Relaxed structures: Pm-3m HoHg(100) on P63mc MoN(10-10)

5 cells of HoHg(100) on 2 of MoN(10-10), with [02-1] along [1-213]; the film is strained by −0.9% and −2.6% in the plane and +2.4% along its normal. The learned potential PET-MAD placed the film on the substrate, for up to three pairs of terminations. DFT then relaxed up to 6 Å on each side of the interface, with the rest of the substrate held and the rest of the film rigid, and the same atoms of each slab alone.

The interface (20 Hg, 20 Ho, 48 Mo and 48 N atoms), relaxed in r2SCAN+rVV10:
136
Lattice="5.6371 5.7333 0 -5.6371 5.7333 0 0 0 43.2" pbc="T T F"
N -1.426 4.296 7.222
N 4.211 4.296 7.222
N -1.423 7.158 7.221
N 4.214 7.158 7.221
Mo -2.694 5.731 7.924
Mo 2.943 5.731 7.924
Mo -2.75 2.859 8.007
Mo -0.098 2.867 7.957
Mo -0.059 5.729 8.008
Mo 5.578 5.729 8.008
Mo -2.75 8.592 8.007
Mo -0.098 8.6 7.957
N 1.407 4.297 8.435
N -4.233 7.159 8.438
N 1.404 7.159 8.438
N 1.407 10.031 8.435
N -1.361 2.859 9.538
N -1.486 5.726 9.525
N 4.151 5.726 9.525
N -1.361 8.592 9.538
Mo 0.027 1.347 10.26
Mo -2.85 4.21 10.32
Mo 2.787 4.21 10.32
Mo 0.027 4.373 10.258
Mo 0.027 7.081 10.26
Mo -2.852 7.248 10.319
Mo 2.785 7.248 10.319
Mo 0.027 10.106 10.258
N 1.301 2.862 11.131
N -4.188 5.728 11.132
N 1.45 5.728 11.132
N 1.301 8.595 11.131
N -1.379 1.433 11.948
N -1.381 4.3 11.948
N -1.379 7.166 11.948
N -1.381 10.033 11.948
Mo -2.809 2.867 12.67
Mo -2.809 8.6 12.67
Mo -2.844 5.733 12.803
Mo -0.025 5.733 12.803
Mo 2.793 5.733 12.803
Mo 5.612 5.733 12.803
Mo 0.01 2.867 12.937
Mo 0.01 8.6 12.937
N -4.181 4.301 13.63
N 1.456 4.301 13.63
N -4.181 7.165 13.63
N 1.456 7.165 13.63
N -1.54 2.867 14.459
N -1.362 5.733 14.457
N 4.275 5.733 14.457
N -1.54 8.6 14.459
Mo 0.01 1.549 15.219
Mo 0.01 4.184 15.219
Mo 0.01 7.282 15.219
Mo 0.01 9.918 15.219
Mo -2.809 4.416 15.353
Mo 2.828 4.416 15.353
Mo -2.809 7.051 15.353
Mo 2.828 7.051 15.353
N 1.47 2.866 16.109
N -4.362 5.73 16.12
N 1.297 5.734 16.11
N 1.485 8.601 16.127
N -1.377 1.45 16.944
N -1.381 4.297 16.937
N -1.361 7.164 16.935
N -1.38 10.019 16.936
Mo -2.815 5.738 17.645
Mo -0.016 2.878 17.732
Mo 2.831 5.734 17.652
Mo 0.005 8.614 17.724
Mo -2.816 2.866 17.843
Mo 2.809 2.857 17.77
Mo 0.004 5.707 17.843
Mo 5.614 5.735 17.924
N 1.377 1.426 18.59
N -4.21 4.31 18.631
N 1.445 4.301 18.587
N 1.474 7.16 18.597
N -1.316 2.858 19.448
N -1.506 5.732 19.407
N 4.096 5.731 19.45
N -1.343 8.61 19.427
Mo -0.01 7.058 20.075
Mo -2.823 7.295 20.112
Mo 2.775 4.066 20.226
Mo 0.028 4.508 20.178
Mo -0.05 10.148 20.19
Mo -0.022 1.214 20.293
Mo -2.776 4.178 20.251
Mo 2.814 7.408 20.327
N 1.125 2.894 21.196
N 1.649 5.695 21.206
N -3.994 5.786 21.153
N 1.149 8.555 21.162
Ho -0.775 3.097 22.691
Ho 3.549 5.505 22.701
Ho 0.426 6.798 22.788
Ho -3.291 7.545 22.8
Ho 1.378 10.037 22.821
Hg -1.871 5.394 24.682
Hg -0.989 8.939 24.683
Hg 0.114 0.905 24.764
Hg 1.373 4.309 24.805
Hg 2.652 7.728 24.754
Ho 0.265 6.648 26.521
Ho -3.134 7.705 26.522
Ho 1.383 10.044 26.492
Ho -0.861 3.182 26.626
Ho 3.622 5.435 26.615
Hg 0.255 0.87 28.359
Hg 1.383 4.31 28.359
Hg -2 5.457 28.359
Hg 2.51 7.75 28.359
Hg -0.872 8.897 28.359
Ho -0.872 3.163 30.233
Ho 3.638 5.457 30.233
Ho 0.255 6.603 30.233
Ho -3.127 7.75 30.233
Ho 1.383 10.043 30.233
Hg 0.259 0.877 32.162
Hg 1.387 4.316 32.162
Hg -1.996 5.463 32.162
Hg 2.514 7.756 32.162
Hg -0.868 8.903 32.162
Ho -0.871 3.16 34.066
Ho 3.638 5.454 34.066
Ho 0.256 6.6 34.066
Ho -3.126 7.747 34.066
Ho 1.384 10.04 34.066
Hg 0.256 0.866 35.802
Hg 1.384 4.306 35.802
Hg -1.999 5.453 35.802
Hg 2.511 7.746 35.802
Hg -0.871 8.893 35.802

The strained slab of Pm-3m HoHg(100) alone (20 Hg and 20 Ho atoms), relaxed in r2SCAN+rVV10:
40
Lattice="5.6371 5.7333 0 -5.6371 5.7333 0 0 0 26.88" pbc="T T F"
Ho -0.854 3.218 7.199
Ho -4.238 4.36 7.192
Ho 3.65 5.512 7.19
Ho 0.265 6.655 7.198
Ho -3.114 7.802 7.195
Hg 0.269 0.918 8.804
Hg 1.401 4.364 8.809
Hg -1.99 5.51 8.81
Hg 2.524 7.802 8.804
Hg -0.859 8.954 8.803
Ho -0.858 3.215 10.755
Ho -4.241 4.361 10.757
Ho 3.652 5.509 10.757
Ho 0.269 6.656 10.755
Ho -3.113 7.802 10.756
Hg 0.269 0.922 12.561
Hg 1.397 4.362 12.561
Hg -1.986 5.509 12.561
Hg 2.524 7.802 12.561
Hg -0.858 8.949 12.561
Ho -0.858 3.215 14.435
Ho -4.24 4.362 14.435
Ho 3.652 5.509 14.435
Ho 0.269 6.655 14.435
Ho -3.113 7.802 14.435
Hg 0.273 0.929 16.364
Hg 1.401 4.369 16.364
Hg -1.982 5.515 16.364
Hg 2.528 7.809 16.364
Hg -0.854 8.955 16.364
Ho -0.857 3.212 18.269
Ho -4.239 4.359 18.269
Ho 3.652 5.506 18.269
Ho 0.27 6.652 18.269
Ho -3.112 7.799 18.269
Hg 0.27 0.918 20.005
Hg 1.398 4.358 20.005
Hg -1.984 5.505 20.005
Hg 2.525 7.798 20.005
Hg -0.857 8.945 20.005

The interface (20 Hg, 20 Ho, 48 Mo and 48 N atoms), relaxed in r2SCAN+rVV10:
136
Lattice="5.6371 5.7333 0 -5.6371 5.7333 0 0 0 43.2" pbc="T T F"
N -1.377 2.861 7.23
N -1.415 5.728 7.219
N 4.222 5.728 7.219
N -1.377 8.595 7.23
Mo -0.091 1.385 7.971
Mo -2.741 4.26 7.983
Mo -0.093 4.346 7.97
Mo 2.896 4.26 7.983
Mo -0.091 7.118 7.971
Mo -2.741 7.201 7.983
Mo 2.896 7.201 7.983
Mo -0.092 10.08 7.97
N 1.39 2.864 8.447
N 1.39 8.597 8.447
N -4.2 5.729 8.452
N 1.437 5.729 8.452
N -1.402 1.429 9.534
N -1.393 4.292 9.533
N -1.402 7.163 9.534
N -1.393 10.026 9.533
Mo 2.782 2.87 10.231
Mo 2.782 8.604 10.231
Mo 0.021 2.856 10.347
Mo -5.591 5.734 10.265
Mo -2.838 5.723 10.268
Mo 0.046 5.734 10.265
Mo 2.799 5.723 10.268
Mo 0.021 8.589 10.347
N -4.199 4.301 11.137
N 1.438 4.301 11.137
N -4.188 7.159 11.137
N 1.449 7.159 11.137
N -1.351 5.732 11.947
N 4.286 5.732 11.947
N -1.526 2.866 11.96
N -1.526 8.599 11.96
Mo 0.01 1.549 12.742
Mo 0.01 4.184 12.742
Mo 0.01 7.282 12.742
Mo 0.01 9.918 12.742
Mo -2.809 4.416 12.876
Mo 2.828 4.416 12.876
Mo -2.809 7.051 12.876
Mo 2.828 7.051 12.876
N 1.456 2.867 13.638
N -4.359 5.733 13.637
N 1.278 5.733 13.637
N 1.456 8.6 13.638
N -1.362 1.435 14.465
N -1.363 4.299 14.465
N -1.363 7.168 14.465
N -1.362 10.032 14.465
Mo -2.809 5.733 15.158
Mo 2.828 5.733 15.158
Mo -0.025 2.867 15.292
Mo 2.793 2.867 15.292
Mo -0.025 8.6 15.292
Mo 2.793 8.6 15.292
Mo -5.627 5.733 15.425
Mo 0.01 5.733 15.425
N -4.188 4.302 16.112
N 1.481 4.3 16.127
N -4.194 7.17 16.116
N 1.429 7.169 16.12
N -1.383 2.869 16.932
N -1.524 5.743 16.939
N 4.12 5.749 16.945
N -1.376 8.612 16.945
Mo 0.012 1.373 17.741
Mo 0.003 4.375 17.683
Mo 0 10.127 17.712
Mo -2.81 4.24 17.808
Mo -0.002 7.094 17.782
Mo -2.791 7.283 17.817
Mo 2.823 7.253 17.782
Mo 2.857 4.236 17.899
N 1.373 2.888 18.581
N -4.191 5.746 18.574
N 1.434 5.728 18.607
N 1.294 8.613 18.592
N -1.321 4.277 19.415
N 4.172 7.145 19.451
N -1.481 7.151 19.469
N -1.282 10.018 19.488
Mo 0.009 2.726 20.131
Mo -2.817 2.939 20.064
Mo 0.066 0.203 20.199
Mo -2.838 5.509 20.183
Mo 2.859 5.623 20.167
Mo -0.022 5.833 20.217
Mo 2.824 3.035 20.256
Mo 0.01 8.342 20.354
N 1.194 4.239 21.146
N -3.962 7.137 21.179
N 1.657 7.195 21.152
N 1.207 10.057 21.189
Ho -2.053 6.938 22.669
Ho -0.731 10.247 22.662
Ho 0.459 2.465 22.804
Ho 1.429 5.714 22.814
Ho 2.383 8.969 22.792
Hg 2.707 3.403 24.739
Hg -0.957 4.651 24.665
Hg 3.8 6.802 24.654
Hg 0.149 8.027 24.746
Hg -4.2 5.721 24.788
Ho 0.305 2.33 26.498
Ho -3.09 3.379 26.503
Ho 1.429 5.723 26.48
Ho -1.971 6.851 26.613
Ho -0.808 10.328 26.6
Hg 2.555 3.428 28.342
Hg -0.827 4.575 28.342
Hg -4.209 5.721 28.342
Hg 3.683 6.868 28.342
Hg 0.3 8.015 28.342
Ho 0.3 2.281 30.215
Ho -3.082 3.428 30.215
Ho 1.428 5.721 30.215
Ho -1.954 6.868 30.215
Ho -0.827 10.308 30.215
Hg 2.559 3.434 32.145
Hg -0.823 4.581 32.145
Hg -4.205 5.728 32.145
Hg 3.687 6.875 32.145
Hg 0.304 8.021 32.145
Ho 0.301 2.278 34.049
Ho -3.081 3.425 34.049
Ho 1.429 5.718 34.049
Ho -1.953 6.865 34.049
Ho -0.826 10.305 34.049
Hg 2.556 3.424 35.785
Hg -0.826 4.571 35.785
Hg -4.208 5.718 35.785
Hg 3.684 6.864 35.785
Hg 0.301 8.011 35.785
